Relaxed crystal structures

PtBi2 (P-3m1), relaxed in r2SCAN+rVV10:
{"group": "P-3m1", "cell": {"a": 4.057, "c": 5.581}, "sites": [["Pt", "1a", 0, 0, 0], ["Bi", "2d", "1/3", "2/3", 0.2632]]}

BiTaS2 (P-3m1), relaxed in r2SCAN+rVV10:
{"group": "P-3m1", "cell": {"a": 3.356, "c": 18.024}, "sites": [["S", "2d", "1/3", "2/3", 0.0815], ["Ta", "2c", 0, 0, 0.166], ["S", "2d", "1/3", "2/3", 0.2519], ["Bi", "2d", "1/3", "2/3", 0.419]]}

Ta2Bi (P-3m1), relaxed in r2SCAN+rVV10:
{"group": "P-3m1", "cell": {"a": 4.609, "c": 16.226}, "sites": [["Ta", "2d", "1/3", "2/3", 0.0264], ["Ta", "2c", 0, 0, 0.09], ["Ta", "2d", "2/3", "1/3", 0.1536], ["Ta", "2d", "1/3", "2/3", 0.1951], ["Bi", "2c", 0, 0, 0.2777], ["Bi", "2d", "2/3", "1/3", 0.4507]]}

Hf3Bi (P-3m1), relaxed in r2SCAN+rVV10:
{"group": "P-3m1", "cell": {"a": 3.251, "c": 21.325}, "sites": [["Hf", "2d", "1/3", "2/3", 0.0574], ["Hf", "2d", "2/3", "1/3", 0.1761], ["Hf", "2d", "1/3", "2/3", 0.2899], ["Bi", "2d", "2/3", "1/3", 0.4116]]}

HfBBi (P-3m1), relaxed in r2SCAN+rVV10:
{"group": "P-3m1", "cell": {"a": 3.274, "c": 12.154}, "sites": [["B", "2d", "1/3", "2/3", -0.0014], ["Hf", "2c", 0, 0, 0.1344], ["Bi", "2d", "1/3", "2/3", 0.3402]]}

Hf4B4Bi3 (P-3m1), relaxed in r2SCAN+rVV10:
{"group": "P-3m1", "cell": {"a": 3.259, "c": 20.418}, "sites": [["Bi", "1a", 0, 0, 0], ["Hf", "2d", "1/3", "2/3", 0.1242], ["B", "2c", 0, 0, 0.204], ["B", "2d", "2/3", "1/3", 0.2039], ["Hf", "2d", "1/3", "2/3", 0.2837], ["Bi", "2d", "2/3", "1/3", 0.4079]]}

Hf4B4Bi3 (P3m1), no spin, relaxed in r2SCAN+rVV10:
{"group": "P3m1", "cell": {"a": 3.275, "c": 20.229}, "sites": [["Bi", "1a", 0, 0, 0], ["Hf", "1b", "1/3", "2/3", 0.1186], ["Hf", "1b", "1/3", "2/3", 0.8813], ["Hf", "1b", "1/3", "2/3", 0.2795], ["Hf", "1b", "1/3", "2/3", 0.7203], ["B", "1a", 0, 0, 0.1995], ["B", "1a", 0, 0, 0.8011], ["B", "1c", "2/3", "1/3", 0.199], ["B", "1c", "2/3", "1/3", 0.8002], ["Bi", "1c", "2/3", "1/3", 0.4041], ["Bi", "1a", 0, 0, 0.5959]]}

Hf2BiS (P-3m1), relaxed in r2SCAN+rVV10:
{"group": "P-3m1", "cell": {"a": 3.361, "c": 17.909}, "sites": [["Hf", "2d", "1/3", "2/3", 0.0658], ["S", "2c", 0, 0, 0.1644], ["Hf", "2d", "1/3", "2/3", 0.2595], ["Bi", "2d", "2/3", "1/3", 0.3975]]}

Hf2S (P63/mmc), no spin, relaxed in r2SCAN+rVV10:
{"group": "P6_3/mmc", "cell": {"a": 3.369, "c": 11.716}, "sites": [["Hf", "4f", "1/3", "2/3", 0.1005], ["S", "2b", 0, 0, 0.25]]}

Hf3B4Bi3 (P-3m1), relaxed in r2SCAN+rVV10:
{"group": "P-3m1", "cell": {"a": 3.227, "c": 19.521}, "sites": [["Hf", "1a", 0, 0, 0], ["B", "2d", "1/3", "2/3", 0.0876], ["B", "2d", "2/3", "1/3", 0.0885], ["Hf", "2c", 0, 0, 0.1722], ["Bi", "2d", "1/3", "2/3", 0.3029], ["Bi", "1b", 0, 0, 0.5]]}

HfBBi (P63/mmc), no spin, relaxed in r2SCAN+rVV10:
{"group": "P6_3/mmc", "cell": {"a": 3.27, "c": 24.092}, "sites": [["Hf", "4f", "1/3", "2/3", 0.182], ["B", "2b", 0, 0, 0.25], ["B", "2d", "1/3", "2/3", 0.75], ["Bi", "4f", "1/3", "2/3", 0.922]]}

ZrBBi (P-3m1), relaxed in r2SCAN+rVV10:
{"group": "P-3m1", "cell": {"a": 3.299, "c": 12.28}, "sites": [["B", "2d", "1/3", "2/3", -0.0011], ["Zr", "2c", 0, 0, 0.1357], ["Bi", "2d", "1/3", "2/3", 0.3422]]}

Pt5Bi4Te2 (P-3m1), no spin, relaxed in r2SCAN+rVV10:
{"group": "P-3m1", "cell": {"a": 4.287, "c": 16.121}, "sites": [["Pt", "1a", 0, 0, 0], ["Bi", "2d", "1/3", "2/3", 0.0861], ["Pt", "2c", 0, 0, 0.172], ["Bi", "2d", "2/3", "1/3", 0.2624], ["Pt", "2c", 0, 0, 0.3484], ["Te", "2d", "1/3", "2/3", 0.4217]]}

Pt5Bi4Te2 (P-3m1), relaxed in r2SCAN+rVV10:
{"group": "P-3m1", "cell": {"a": 4.287, "c": 16.121}, "sites": [["Pt", "1a", 0, 0, 0], ["Bi", "2d", "1/3", "2/3", 0.0861], ["Pt", "2c", 0, 0, 0.172], ["Bi", "2d", "2/3", "1/3", 0.2625], ["Pt", "2c", 0, 0, 0.3484], ["Te", "2d", "1/3", "2/3", 0.4217]]}

HfBBi (P-3m1), relaxed in r2SCAN+D4:
{"group": "P-3m1", "cell": {"a": 3.276, "c": 12.24}, "sites": [["B", "2d", "1/3", "2/3", -0.0014], ["Hf", "2c", 0, 0, 0.1332], ["Bi", "2d", "1/3", "2/3", 0.3376]]}
